Relaxed structures: InGeP

Biaxial strain was applied to InGeP in the (11-20) plane. Positive strain is tensile. Indices refer to the conventional cell of the ordered crystal (P63mc). The atoms and the rest of the lattice relaxed, so that the only stress is the imposed one.

InGeP (P63mc), relaxed in PBEsol (VASP) (doubtful):
{"group": "P6_3mc", "cell": {"a": 3.655, "c": 10.908}, "sites": [["Ge", "2a", 0, 0, 0.2047], ["In", "2b", "1/3", "2/3", 0.9995], ["P", "2b", "1/3", "2/3", 0.32]]}

InGeP (P63mc), relaxed in BEEF-vdW (VASP) (doubtful: it relaxed to a cell whose proportions differ from the given one's by over 8%):
{"group": "P6_3mc", "cell": {"a": 3.714, "c": 12.124}, "sites": [["Ge", "2a", 0, 0, 0.2132], ["In", "2b", "1/3", "2/3", 0.9999], ["P", "2b", "1/3", "2/3", 0.3111]]}

InGeP (P63mc), relaxed in optPBE-vdW (VASP):
{"group": "P6_3mc", "cell": {"a": 3.724, "c": 11.893}, "sites": [["Ge", "2a", 0, 0, 0.2113], ["In", "2b", "1/3", "2/3", 0.0004], ["P", "2b", "1/3", "2/3", 0.3125]]}

InGeP (P63mc), relaxed in r2SCAN (VASP):
{"group": "P6_3mc", "cell": {"a": 3.667, "c": 11.46}, "sites": [["Ge", "2a", 0, 0, 0.2094], ["In", "2b", "1/3", "2/3", 0.0006], ["P", "2b", "1/3", "2/3", 0.3142]]}

InGeP (P63mc), -1.5% biaxial strain in the (11-20) plane, relaxed in PBEsol (VASP):
{"group": "Cmc2_1", "cell": {"a": 3.72, "b": 6.236, "c": 10.748}, "sites": [["Ge", "4a", 0, 0.0131, 0.2964], ["In", "4a", 0, 0.3355, 0.0005], ["P", "4a", 0, 0.323, 0.6789]]}

InGeP (P63mc), -3% biaxial strain in the (11-20) plane, relaxed in PBEsol (VASP):
{"group": "Cmc2_1", "cell": {"a": 3.795, "b": 6.141, "c": 10.585}, "sites": [["Ge", "4a", 0, 0.0279, 0.2972], ["In", "4a", 0, 0.3399, 0.0005], ["P", "4a", 0, 0.3112, 0.6781]]}

InGeP (P63mc), -4.5% biaxial strain in the (11-20) plane, relaxed in PBEsol (VASP) (doubtful):
{"group": "Cmc2_1", "cell": {"a": 3.868, "b": 6.046, "c": 10.421}, "sites": [["Ge", "4a", 0, 0.0401, 0.2978], ["In", "4a", 0, 0.3422, 0.0005], ["P", "4a", 0, 0.3027, 0.6775]]}

InGeP (P63mc), -4.5% biaxial strain in the (11-20) plane, other dimensions held, relaxed in PBEsol (VASP):
{"group": "Cmc2_1", "cell": {"a": 3.655, "b": 6.046, "c": 10.421}, "sites": [["Ge", "4a", 0, 0.0173, 0.3], ["In", "4a", 0, 0.3357, 0.9998], ["P", "4a", 0, 0.3201, 0.676]]}
